Relaxed surfaces of TiSr4O6 (I4/mmm)

Miller indices refer to the conventional cell with roughly a = 3.8 Å, c = 22.8 Å. A slab's termination, or an adsorbate's site, needn't be the most stable one. Unless it was free, the lattice is the bulk crystal's, which may come from another functional.

A (110) slab (24 O, 16 Sr and 4 Ti atoms), relaxed in r2SCAN:
44
Lattice="5.3965 0 0 -2.6982 11.4335 0 0 0 26.193" pbc="T T F"
O 1.639 0 7.919
Ti 0.233 0 9.001
O -0.105 1.947 9.028
O 2.594 9.486 9.028
Sr 2.715 1.963 9.059
Sr 0.017 9.47 9.059
Sr 0.004 4.477 9.24
Sr 2.702 6.957 9.24
O 2.64 4.477 9.324
O -0.058 6.956 9.324
O 3.832 0 10.162
O 1.166 0 10.559
Ti 2.783 0 11.692
O 2.679 1.999 11.726
O -0.012 4.418 11.748
O 2.687 7.015 11.748
O -0.02 9.434 11.726
Sr 0.013 1.861 11.761
Sr 2.695 4.453 11.8
Sr -0.003 6.981 11.8
Sr 2.711 9.572 11.761
O 4.157 0 12.961
O 1.459 0 13.232
Sr 2.711 1.861 14.432
O 2.687 4.418 14.445
Sr -0.003 4.453 14.393
O -0.012 7.015 14.445
Sr 2.695 6.981 14.393
Sr 0.013 9.572 14.432
Ti 0.085 0 14.501
O -0.02 1.999 14.467
O 2.679 9.434 14.467
O 3.864 0 15.634
O 1.133 0 16.031
O -0.058 4.477 16.869
O 2.64 6.956 16.869
Sr 2.702 4.477 16.953
Sr 0.004 6.957 16.953
Sr 0.017 1.963 17.134
Sr 2.715 9.47 17.134
Ti 2.931 0 17.192
O 2.594 1.947 17.165
O -0.105 9.486 17.165
O 4.337 0 18.274

A (001) slab (6 O, 4 Sr and 1 Ti atoms), relaxed in r2SCAN with the first 4 atoms held:
11
Lattice="3.8159 0 0 0 3.8159 0 0 0 24.401" pbc="T T F"
Sr 1.908 1.908 11.588
O 0 0 11.713
O 1.908 1.908 14.146
Sr 0 0 14.175
O 0 0 7.711
Sr 1.908 1.908 7.862
Ti 0 0 9.681
O 1.908 0 9.694
O 0 1.908 9.694
O 0 0 16.605
Sr 1.908 1.908 16.632

A (211) slab (72 O, 48 Sr and 12 Ti atoms), relaxed in r2SCAN:
132
Lattice="11.7475 0 0 -3.7185 16.6551 0 0 0 25.6107" pbc="T T F"
O 8.28 15.104 7.673
Sr 9.131 1.913 8.047
O 8.245 7.862 8.144
O 0.007 8.289 8.074
Sr 7.349 10.281 8.061
Sr 2.635 9.043 8.423
O 5.03 9.558 8.435
Sr 4.456 0.755 8.479
O 6.837 1.274 8.464
O 8.712 12.345 8.477
O 2.045 0.328 8.591
O 10.678 4.478 8.558
Ti -1.752 8.331 8.615
Ti -3.544 16.597 8.564
O 6.039 16.362 8.769
O -0.322 1.826 9.01
Sr 5.611 7.31 9.128
Sr -1.32 14.524 9.127
Sr 3.717 15.663 9.138
Sr 0.641 6.209 9.349
O 3.156 6.871 9.323
O 1.196 15.163 9.316
O -2.097 9.926 9.353
Sr 6.849 13.89 9.418
Sr 8.678 5.387 9.691
Ti -0.543 3.428 9.931
O 6.191 4.992 10.019
O 4.32 13.289 9.986
Sr 3.73 4.455 10.1
O -1.575 7.379 10.121
Ti -2.445 11.766 10.059
O -0.571 12.205 10.139
Sr 1.83 12.801 10.072
O 1.325 3.895 10.17
O 9.144 2.928 10.303
O -3.466 15.952 10.294
O 7.303 11.079 10.394
Sr 6.747 2.477 10.591
O 2.386 10.183 10.591
Sr 4.891 10.836 10.559
O 4.28 1.91 10.689
Sr 1.805 1.347 10.881
Sr -0.053 9.686 11.016
O -2.881 13.396 10.98
Sr 9.932 0.486 11.214
O -0.932 5.009 11.2
Sr 8.104 8.849 11.363
O 5.65 8.148 11.503
O 3.714 16.491 11.539
Sr 3.118 7.684 11.731
Sr 1.217 15.977 11.707
O -0.325 2.442 11.845
O 0.704 7.178 11.762
O -1.181 15.467 11.801
O -2.178 10.935 11.968
Ti -3.099 15.02 11.983
O 8.57 6.295 12.121
Ti -1.21 6.657 12.062
O 6.688 14.622 12.139
Sr 4.333 14.069 12.317
O 3.674 5.213 12.449
Sr 6.194 5.764 12.378
O 1.819 13.523 12.449
Sr 1.144 4.653 12.703
O -1.548 8.443 12.698
Sr -0.703 12.972 12.723
O 0.309 0.023 12.913
Sr 9.364 3.813 12.907
Sr 7.493 12.15 12.888
Sr 4.314 2.702 13.233
O 6.834 3.253 13.162
O 4.97 11.598 13.162
Sr 2.456 11.052 13.293
Ti -0.03 1.809 13.548
O 1.938 2.171 13.489
O 0.102 10.499 13.471
Ti -1.859 10.101 13.628
O -2.78 14.186 13.643
O 9.804 1.288 13.848
O -0.914 6.024 13.765
O 7.97 9.654 13.81
Sr 7.39 0.782 13.88
Sr 5.573 9.144 13.904
O 4.858 0.317 14.107
O 3.076 8.63 14.072
Sr -1.315 16.272 14.248
O -0.307 3.457 14.411
Sr 0.576 7.98 14.397
O -2.077 11.725 14.63
Sr 6.842 15.435 14.594
Sr 8.703 7.119 14.73
O 6.228 6.556 14.921
Sr 3.761 5.989 15.019
O 4.404 14.938 15.02
Sr 1.899 14.285 15.051
O -0.514 14.042 15.217
O 1.364 5.538 15.308
O -1.492 9.169 15.317
O 9.183 4.571 15.441
O 0.335 1.087 15.49
Sr 6.778 4.011 15.511
Sr 4.959 12.32 15.539
O 7.36 12.916 15.471
O 4.317 3.473 15.592
O 2.47 11.832 15.625
Ti -2.513 13.355 15.552
Ti -0.697 5.038 15.679
Sr 1.83 3.079 15.92
Sr -0.059 11.231 16.193
O 7.352 1.594 16.287
Sr 9.867 2.257 16.262
O 5.593 9.958 16.294
O -2.861 15.195 16.258
Sr 4.897 1.156 16.482
Sr 3.073 9.458 16.473
Sr 8.11 10.597 16.484
O -0.917 6.64 16.601
O 0.751 8.759 16.842
Ti 0.513 0.135 16.996
O 8.463 8.138 17.02
Ti -1.414 8.524 17.047
O -0.17 3.988 17.052
O 3.671 7.192 17.147
Sr 6.052 7.711 17.131
O -1.922 12.776 17.134
O 1.759 15.563 17.175
Sr 4.154 16.078 17.188
O 10.501 0.177 17.537
O 2.263 0.604 17.467
Sr -0.559 14.84 17.55
Sr 1.377 6.553 17.563
O -1.49 10.017 17.938

A (001) slab (6 O, 4 Sr and 1 Ti atoms), relaxed in r2SCAN:
11
Lattice="3.8159 0 0 0 3.8159 0 0 0 24.3373" pbc="T T F"
Sr 0 0 7.748
O 1.908 1.908 7.825
O 0 0 10.153
Sr 1.908 1.908 10.294
Ti 0 0 12.169
O 1.908 0 12.169
O 0 1.908 12.169
Sr 1.908 1.908 14.043
O 0 0 14.184
O 1.908 1.908 16.512
Sr 0 0 16.589

A (101) slab (36 O, 24 Sr and 6 Ti atoms), relaxed in r2SCAN:
66
Lattice="7.6318 0 0 -1.9079 11.5916 0 0 0 26.6915" pbc="T T F"
O 0.002 0.672 7.596
Sr 1.754 2.322 8.282
Sr 5.876 2.315 8.278
O 1.881 4.702 8.938
O 5.752 4.681 8.932
Sr 1.904 7.099 9.11
Sr 5.729 7.076 9.089
O 5.721 9.55 9.249
Ti 5.725 11.411 9.177
O 1.912 9.594 9.414
O 1.932 0.051 9.45
O 5.701 0.053 9.451
O 3.814 1.952 9.498
Ti 1.908 11.443 9.64
O 0.003 2.094 9.985
Sr 3.817 4.354 10.361
Sr -0.001 4.443 10.489
O 3.818 6.938 10.646
O -0.001 6.992 10.659
Sr -0.029 9.474 11.115
Sr 3.848 9.467 11.111
O 5.723 11.266 11.414
O 1.908 11.405 11.44
Sr 1.829 1.49 11.744
Sr 5.802 1.487 11.739
O 1.917 4.029 12.366
O 5.714 4.013 12.356
Sr 1.92 6.587 12.66
Sr 5.714 6.573 12.687
O 1.911 9.022 12.999
O 5.72 8.988 12.998
Ti 5.723 10.943 13.236
O 0 10.963 13.346
O 3.816 10.963 13.346
Ti 1.909 10.984 13.456
O -0.003 1.313 13.692
O 3.819 1.347 13.694
Sr -0.012 3.749 14.032
Sr 3.826 3.762 14.004
O -0.009 6.307 14.325
O 3.826 6.323 14.335
Sr 0.079 8.845 14.948
Sr 3.737 8.849 14.953
O 5.723 10.522 15.252
O 1.909 10.661 15.278
Sr 1.937 0.861 15.577
Sr 5.692 0.869 15.581
O 1.908 3.343 16.032
O 5.722 3.398 16.045
Sr 1.909 5.892 16.203
Sr 5.723 5.981 16.33
O 1.905 8.242 16.706
Ti 5.723 10.484 17.051
O 5.725 8.384 17.194
O -0.024 10.285 17.241
O 3.838 10.282 17.24
O -0.004 0.742 17.278
O 3.819 0.786 17.442
Ti 1.907 10.516 17.514
Sr 0.004 3.236 17.582
Sr 3.811 3.26 17.602
O 0.027 5.633 17.753
O 3.788 5.655 17.76
Sr 0.154 8.014 18.41
Sr 3.664 8.02 18.413
O 1.906 9.663 19.095

A (310) slab (54 O, 36 Sr and 9 Ti atoms), relaxed in r2SCAN with the first 35 atoms held:
99
Lattice="12.0669 0 0 6.0335 11.4335 0 0 0 26.2602" pbc="T T F"
O 1.81 0 11.32
O 7.843 0 11.32
Ti 6.033 0 11.923
Sr 12.067 1.881 11.923
O 6.033 2.007 11.923
O 12.067 4.439 11.923
Sr 6.033 4.469 11.923
O 6.033 6.994 11.923
Sr 12.067 6.965 11.923
O 12.067 9.427 11.923
Sr 6.033 9.553 11.923
O 4.223 0 12.527
O 10.257 0 12.527
Ti 2.413 0 13.13
Sr 8.447 1.881 13.13
O 2.413 2.007 13.13
O 8.447 4.439 13.13
Sr 2.413 4.469 13.13
Sr 8.447 6.965 13.13
O 14.48 6.994 13.13
O 8.447 9.427 13.13
Sr 14.48 9.553 13.13
O 0.603 0 13.733
O 6.637 0 13.733
Ti 10.86 0 14.337
Sr 4.827 1.881 14.337
O 10.86 2.007 14.337
O 4.827 4.439 14.337
Sr 10.86 4.469 14.337
Sr 4.827 6.965 14.337
O 10.86 6.994 14.337
O 16.894 9.427 14.337
Sr 10.86 9.553 14.337
O 3.017 0 14.94
O 9.05 0 14.94
O 0.263 0 7.698
O 5.382 1.703 7.945
O 11.415 9.73 7.945
Ti 4.805 0 8.305
Sr 10.971 1.963 8.413
Sr 17.004 9.471 8.413
Sr 5.057 4.48 8.496
Sr 11.09 6.953 8.496
O 11.051 4.541 8.669
O 5.018 6.892 8.669
O 3.07 0 8.805
O 9.021 0 8.816
Ti 1.164 0 9.229
Sr 7.284 1.864 9.583
O 1.132 1.995 9.56
O 7.165 9.439 9.56
Sr 13.318 9.569 9.583
O 7.108 4.408 9.707
Sr 13.212 4.448 9.693
Sr 7.179 6.986 9.693
O 13.142 7.026 9.707
O 5.47 0 10.027
O 11.462 0 10.136
Ti 9.669 0 10.585
O 9.646 2.033 10.637
O 3.649 4.361 10.577
O 9.683 7.073 10.577
O 15.68 9.4 10.637
Sr 3.493 1.818 10.721
Sr 9.618 4.479 10.676
Sr 15.652 6.954 10.676
Sr 9.527 9.616 10.721
Sr 7.353 4.473 15.533
Sr 13.387 6.961 15.533
Sr 1.185 1.881 15.602
O 7.223 2.014 15.597
O 13.314 4.426 15.551
O 7.281 7.008 15.551
O 13.256 9.419 15.597
Sr 7.218 9.552 15.602
Ti 7.288 0 15.699
O 11.497 0 16.162
O 5.45 0 16.42
O 9.809 4.426 16.569
Sr 3.709 4.463 16.559
O 3.775 7.008 16.569
Sr 9.743 6.97 16.559
Ti 3.522 0 16.699
O 3.78 1.972 16.733
O 9.813 9.461 16.733
Sr 9.736 1.799 16.853
Sr 15.77 9.634 16.853
O 7.819 0 17.454
O 5.911 4.473 17.534
O 11.944 6.961 17.534
O 1.985 0 17.623
Sr 6.034 2.076 17.73
Sr 11.942 4.467 17.697
Sr 5.908 6.966 17.697
Sr 12.068 9.358 17.73
O 12.061 2.021 17.754
O 6.028 9.412 17.754
Ti 12.026 0 17.97
O 10.461 0 18.704
